Relaxed structures: Fm-3m Xe(110) on P212121 BeO2H2(001)

3 cells of Xe(110) on 4 of BeO2H2(001), with [1-10] along [100]; the film is strained by +2.4% and −0.6% in the plane and +0.5% along its normal. The learned potential PET-MAD placed the film on the substrate, for up to three pairs of terminations. DFT then relaxed up to 6 Å on each side of the interface, with the rest of the substrate held and the rest of the film rigid, and the same atoms of each slab alone.

The interface (Be40H80O80Xe27), relaxed in r2SCAN+rVV10:
227
Lattice="4.4319 0 0 0 18.2575 0 0 0 50.4" pbc="T T F"
H 3.654 2.675 6.579
H 3.654 7.24 6.579
H 3.654 11.804 6.579
H 3.654 16.369 6.579
O 3.87 1.785 6.866
O 3.87 6.35 6.866
O 3.87 10.914 6.866
O 3.87 15.478 6.866
Be 2.769 1.133 7.665
H 0.731 1.938 7.703
Be 2.769 5.698 7.665
H 0.731 6.503 7.703
Be 2.769 10.262 7.665
H 0.731 11.067 7.703
Be 2.769 14.827 7.665
H 0.731 15.632 7.703
O 2.971 4.243 8.137
O 2.971 8.808 8.137
O 2.971 13.372 8.137
O 2.971 17.936 8.137
O 1.567 1.91 8.273
H 3.905 4.068 8.346
O 1.567 6.474 8.273
H 3.905 8.632 8.346
O 1.567 11.038 8.273
H 3.905 13.197 8.346
O 1.567 15.603 8.273
H 3.905 17.761 8.346
Be 2.069 3.239 9.051
Be 2.069 7.803 9.051
Be 2.069 12.367 9.051
Be 2.069 16.932 9.051
H 0.985 0.481 9.441
H 0.985 5.046 9.441
H 0.985 9.61 9.441
H 0.985 14.174 9.441
O 0.824 4.101 9.605
O 0.824 8.665 9.605
O 0.824 13.229 9.605
O 0.824 17.794 9.605
O 3.033 2.744 10.276
O 3.033 7.308 10.276
O 3.033 11.872 10.276
O 3.033 16.437 10.276
H 3.232 1.801 10.424
H 3.232 6.365 10.424
H 3.232 10.93 10.424
H 3.232 15.494 10.424
Be 4.272 3.645 10.823
Be 4.272 8.21 10.823
Be 4.272 12.774 10.823
Be 4.272 17.338 10.823
H 1.632 2.614 11.43
H 1.632 7.178 11.43
H 1.632 11.743 11.43
H 1.632 16.307 11.43
O 3.692 0.413 11.537
O 3.692 4.977 11.537
O 3.692 9.541 11.537
O 3.692 14.106 11.537
O 0.74 2.695 11.828
O 0.74 7.259 11.828
O 0.74 11.824 11.828
O 0.74 16.388 11.828
H 2.8 0.332 11.936
H 2.8 4.896 11.936
H 2.8 9.461 11.936
H 2.8 14.025 11.936
Be 0.158 1.366 12.541
Be 0.158 5.93 12.541
Be 0.158 10.494 12.541
Be 0.158 15.059 12.541
H 1.192 4.073 12.933
H 1.192 8.637 12.933
H 1.192 13.202 12.933
H 1.192 17.766 12.933
O 1.395 0.455 13.084
O 1.395 5.019 13.084
O 1.395 9.583 13.084
O 1.395 14.148 13.084
O 3.611 1.827 13.76
O 3.611 6.392 13.76
O 3.611 10.956 13.76
O 3.611 15.521 13.76
H 3.408 2.773 13.911
H 3.408 7.338 13.911
H 3.408 11.902 13.911
H 3.408 16.466 13.911
Be 2.374 0.917 14.303
Be 2.374 5.481 14.303
Be 2.374 10.045 14.303
Be 2.374 14.61 14.303
H 0.584 1.95 14.909
H 0.584 6.515 14.909
H 0.584 11.079 14.909
H 0.584 15.643 14.909
O 2.955 4.152 15.016
O 2.955 8.716 15.016
O 2.955 13.28 15.016
O 2.955 17.845 15.016
O 1.476 1.87 15.307
O 1.476 6.434 15.307
O 1.476 10.998 15.307
O 1.476 15.563 15.307
H 3.848 4.232 15.414
H 3.848 8.797 15.414
H 3.848 13.361 15.414
H 3.848 17.926 15.414
Be 2.058 3.199 16.019
Be 2.058 7.763 16.019
Be 2.058 12.328 16.019
Be 2.058 16.892 16.019
H 1.024 0.491 16.412
H 1.024 5.056 16.412
H 1.024 9.62 16.412
H 1.024 14.184 16.412
O 0.821 4.11 16.563
O 0.821 8.674 16.563
O 0.821 13.238 16.563
O 0.821 17.803 16.563
O 3.037 2.737 17.239
O 3.037 7.301 17.239
O 3.037 11.866 17.239
O 3.037 16.43 17.239
H 3.24 1.791 17.39
H 3.24 6.355 17.39
H 3.24 10.92 17.39
H 3.24 15.484 17.39
Be 4.274 3.648 17.782
Be 4.274 8.212 17.782
Be 4.274 12.777 17.782
Be 4.274 17.341 17.782
H 1.632 2.614 18.387
H 1.632 7.178 18.387
H 1.632 11.743 18.387
H 1.632 16.307 18.387
O 3.692 0.413 18.495
O 3.692 4.977 18.495
O 3.692 9.541 18.495
O 3.692 14.106 18.495
O 0.74 2.695 18.786
O 0.74 7.259 18.786
O 0.74 11.824 18.786
O 0.74 16.388 18.786
H 2.8 0.332 18.893
H 2.8 4.896 18.893
H 2.8 9.461 18.893
H 2.8 14.025 18.893
Be 0.16 1.367 19.504
Be 0.156 5.931 19.508
Be 0.161 10.492 19.507
Be 0.16 15.058 19.5
H 1.201 4.078 19.894
H 1.208 8.641 19.891
H 1.205 13.206 19.877
H 1.204 17.771 19.887
O 1.397 14.149 20.042
O 1.393 0.457 20.053
O 1.389 5.02 20.062
O 1.398 9.584 20.058
O 3.605 1.827 20.718
O 3.597 6.384 20.723
O 3.609 10.945 20.726
O 3.61 15.513 20.718
H 3.453 2.773 20.895
H 3.449 7.329 20.906
H 3.451 11.891 20.899
H 3.452 16.459 20.89
Be 2.364 0.957 21.274
Be 2.357 5.519 21.288
Be 2.369 10.075 21.285
Be 2.366 14.644 21.266
H 0.527 1.787 21.972
H 0.516 6.348 21.987
H 0.536 10.908 21.978
O 2.873 13.311 22.036
H 0.529 15.474 21.96
O 2.866 17.879 22.044
O 2.863 4.194 22.079
O 2.871 8.745 22.068
O 1.462 1.964 22.188
O 1.451 6.529 22.197
O 1.469 11.083 22.204
O 1.463 15.647 22.185
H 3.7 8.78 22.646
H 3.709 13.345 22.609
H 3.701 17.902 22.618
Be 1.668 3.407 22.691
H 3.692 4.223 22.657
Be 1.669 7.971 22.692
Be 1.675 12.54 22.657
Be 1.67 17.098 22.657
O 0.571 13.219 23.433
O 0.571 4.043 23.511
O 0.577 8.64 23.495
O 0.565 17.75 23.452
H 0.804 14.108 23.719
H 0.79 0.377 23.754
H 0.793 4.922 23.834
H 0.812 9.529 23.778
Xe 2.999 6.44 25.694
Xe 2.931 0.578 26.168
Xe 2.902 12.474 26.17
Xe 0.772 3.576 28.208
Xe 0.778 9.399 28.17
Xe 0.761 15.665 28.232
Xe 3.012 6.506 30.434
Xe 3.007 12.561 30.443
Xe 2.978 0.46 30.456
Xe 0.783 3.471 32.595
Xe 0.783 9.557 32.595
Xe 0.783 15.643 32.595
Xe 2.999 0.428 34.77
Xe 2.999 6.514 34.77
Xe 2.999 12.6 34.77
Xe 0.783 3.471 36.945
Xe 0.783 9.557 36.945
Xe 0.783 15.643 36.945
Xe 2.986 0.428 39.186
Xe 2.986 6.513 39.186
Xe 2.986 12.599 39.186
Xe 0.765 3.469 41.391
Xe 0.765 9.555 41.391
Xe 0.765 15.641 41.391
Xe 2.972 0.427 43.651
Xe 2.972 6.513 43.651
Xe 2.972 12.598 43.651

The strained slab of Fm-3m Xe(110) alone (Xe27), relaxed in r2SCAN+rVV10:
27
Lattice="4.4319 0 0 0 18.2575 0 0 0 32" pbc="T T F"
Xe 3.003 0.426 7.149
Xe 3.002 12.601 7.113
Xe 2.983 6.53 7.151
Xe 0.77 3.468 9.387
Xe 0.794 9.572 9.393
Xe 0.77 15.639 9.391
Xe 2.998 0.433 11.594
Xe 3.01 6.517 11.581
Xe 2.997 12.606 11.587
Xe 0.791 3.476 13.832
Xe 0.791 9.562 13.832
Xe 0.791 15.648 13.832
Xe 3.007 0.433 16.007
Xe 3.007 6.519 16.007
Xe 3.007 12.605 16.007
Xe 0.791 3.476 18.182
Xe 0.791 9.562 18.182
Xe 0.791 15.648 18.182
Xe 2.994 0.432 20.422
Xe 2.994 6.518 20.422
Xe 2.994 12.604 20.422
Xe 0.773 3.474 22.627
Xe 0.773 9.56 22.627
Xe 0.773 15.646 22.627
Xe 2.98 0.431 24.887
Xe 2.98 6.517 24.887
Xe 2.98 12.603 24.887

The interface (Be40H80O80Xe27), relaxed in r2SCAN+rVV10:
227
Lattice="4.4319 0 0 0 18.2575 0 0 0 51.2" pbc="T T F"
H 0.676 1.941 6.644
H 0.676 6.505 6.644
H 0.676 11.069 6.644
H 0.676 15.634 6.644
O 1.456 1.761 7.171
O 1.456 6.325 7.171
O 1.456 10.89 7.171
O 1.456 15.454 7.171
H 1.105 0.419 7.959
Be 1.891 2.905 8.047
H 1.105 4.983 7.959
Be 1.891 7.47 8.047
H 1.105 9.548 7.959
Be 1.891 12.034 8.047
H 1.105 14.112 7.959
Be 1.891 16.599 8.047
O 0.988 4.099 8.407
O 0.988 8.663 8.407
O 0.988 13.227 8.407
O 0.988 17.792 8.407
O 3.141 2.715 8.956
O 3.141 7.279 8.956
O 3.141 11.843 8.956
O 3.141 16.408 8.956
H 3.413 1.787 9.081
H 3.413 6.351 9.081
H 3.413 10.916 9.081
H 3.413 15.48 9.081
Be 4.344 3.678 9.517
Be 4.344 8.243 9.517
Be 4.344 12.807 9.517
Be 4.344 17.371 9.517
O 3.733 0.407 10.256
H 1.667 2.579 10.293
O 3.733 4.972 10.256
H 1.667 7.144 10.293
O 3.733 9.536 10.256
H 1.667 11.708 10.293
O 3.733 14.1 10.256
H 1.667 16.272 10.293
H 2.821 0.318 10.585
O 0.749 2.691 10.583
H 2.821 4.883 10.585
O 0.749 7.255 10.583
H 2.821 9.447 10.585
O 0.749 11.819 10.583
H 2.821 14.011 10.585
O 0.749 16.384 10.583
Be 0.156 1.354 11.287
Be 0.156 5.918 11.287
Be 0.156 10.482 11.287
Be 0.156 15.047 11.287
H 1.192 4.073 11.678
H 1.192 8.637 11.678
H 1.192 13.202 11.678
H 1.192 17.766 11.678
O 1.395 0.455 11.83
O 1.395 5.019 11.83
O 1.395 9.583 11.83
O 1.395 14.148 11.83
O 3.611 1.827 12.505
O 3.611 6.392 12.505
O 3.611 10.956 12.505
O 3.611 15.521 12.505
H 3.408 2.773 12.657
H 3.408 7.338 12.657
H 3.408 11.902 12.657
H 3.408 16.466 12.657
Be 2.374 0.917 13.049
Be 2.374 5.481 13.049
Be 2.374 10.045 13.049
Be 2.374 14.61 13.049
H 0.584 1.95 13.654
H 0.584 6.515 13.654
H 0.584 11.079 13.654
H 0.584 15.643 13.654
O 2.955 4.152 13.761
O 2.955 8.716 13.761
O 2.955 13.28 13.761
O 2.955 17.845 13.761
O 1.476 1.87 14.052
O 1.476 6.434 14.052
O 1.476 10.998 14.052
O 1.476 15.563 14.052
H 3.848 4.232 14.16
H 3.848 8.797 14.16
H 3.848 13.361 14.16
H 3.848 17.926 14.16
Be 2.058 3.199 14.765
Be 2.058 7.763 14.765
Be 2.058 12.328 14.765
Be 2.058 16.892 14.765
H 1.024 0.491 15.157
H 1.024 5.056 15.157
H 1.024 9.62 15.157
H 1.024 14.184 15.157
O 0.821 4.11 15.308
O 0.821 8.674 15.308
O 0.821 13.238 15.308
O 0.821 17.803 15.308
O 3.037 2.737 15.984
O 3.037 7.301 15.984
O 3.037 11.866 15.984
O 3.037 16.43 15.984
H 3.24 1.791 16.135
H 3.24 6.355 16.135
H 3.24 10.92 16.135
H 3.24 15.484 16.135
Be 4.274 3.648 16.528
Be 4.274 8.212 16.528
Be 4.274 12.777 16.528
Be 4.274 17.341 16.528
H 1.632 2.614 17.133
H 1.632 7.178 17.133
H 1.632 11.743 17.133
H 1.632 16.307 17.133
O 3.692 0.413 17.24
O 3.692 4.977 17.24
O 3.692 9.541 17.24
O 3.692 14.106 17.24
O 0.74 2.695 17.531
O 0.74 7.259 17.531
O 0.74 11.824 17.531
O 0.74 16.388 17.531
H 2.8 0.332 17.638
H 2.8 4.896 17.638
H 2.8 9.461 17.638
H 2.8 14.025 17.638
Be 0.158 1.366 18.243
Be 0.158 5.93 18.243
Be 0.158 10.494 18.243
Be 0.158 15.059 18.243
H 1.192 4.073 18.636
H 1.192 8.637 18.636
H 1.192 13.202 18.636
H 1.192 17.766 18.636
O 1.395 0.455 18.787
O 1.395 5.019 18.787
O 1.395 9.583 18.787
O 1.395 14.148 18.787
O 3.611 1.827 19.463
O 3.611 6.392 19.463
O 3.611 10.956 19.463
O 3.611 15.521 19.463
H 3.405 2.77 19.598
H 3.408 7.335 19.598
H 3.408 11.899 19.6
H 3.408 16.463 19.601
Be 2.371 0.926 20.011
Be 2.371 5.493 20.009
Be 2.37 10.058 20.009
Be 2.37 14.621 20.013
H 0.597 1.957 20.703
O 2.966 4.161 20.718
H 0.6 6.524 20.701
O 2.964 8.728 20.718
H 0.597 11.085 20.702
O 2.958 13.291 20.731
H 0.6 15.653 20.71
O 2.961 17.853 20.729
O 1.509 1.872 21.036
H 3.893 4.265 20.984
O 1.511 6.44 21.037
H 3.888 8.828 20.994
O 1.507 11.005 21.041
H 3.883 13.393 21.008
O 1.511 15.568 21.045
H 3.884 17.959 21.006
Be 2.131 3.157 21.778
Be 2.126 7.731 21.779
Be 2.116 12.295 21.791
Be 2.124 16.858 21.793
H 1.192 0.498 22.22
H 1.208 5.057 22.214
H 1.196 9.631 22.206
H 1.182 14.193 22.211
O 0.938 4.129 22.349
O 0.924 8.702 22.339
O 0.909 13.266 22.35
O 0.921 17.827 22.359
O 3.221 2.729 22.871
O 3.208 7.314 22.881
O 3.191 11.882 22.906
O 3.208 16.437 22.899
Be 4.11 3.93 23.235
Be 4.11 8.503 23.248
H 3.319 1.856 23.347
H 3.318 6.427 23.327
Be 4.1 13.07 23.271
Be 4.111 17.629 23.276
H 3.307 11.001 23.358
H 3.304 15.564 23.369
O 3.649 5.08 24.095
O 3.671 9.641 24.135
O 3.68 0.517 24.16
O 3.671 14.207 24.167
H 2.867 4.889 24.618
H 2.909 0.333 24.701
H 2.897 9.449 24.668
H 2.898 14.015 24.703
Xe 1.345 16.462 26.436
Xe 1.303 10.864 26.818
Xe 1.198 4.612 27.026
Xe 3.496 1.371 28.786
Xe 3.458 7.716 29.033
Xe 3.519 13.786 29.072
Xe 1.271 4.543 31.242
Xe 1.291 16.803 31.202
Xe 1.27 10.709 31.251
Xe 3.484 1.557 33.4
Xe 3.484 7.643 33.4
Xe 3.484 13.729 33.4
Xe 1.268 4.6 35.575
Xe 1.268 10.686 35.575
Xe 1.268 16.772 35.575
Xe 3.484 1.557 37.75
Xe 3.484 7.643 37.75
Xe 3.484 13.729 37.75
Xe 1.255 4.599 39.99
Xe 1.255 10.685 39.99
Xe 1.255 16.771 39.99
Xe 3.466 1.555 42.196
Xe 3.466 7.641 42.196
Xe 3.466 13.727 42.196
Xe 1.242 4.598 44.456
Xe 1.242 10.684 44.456
Xe 1.242 16.77 44.456
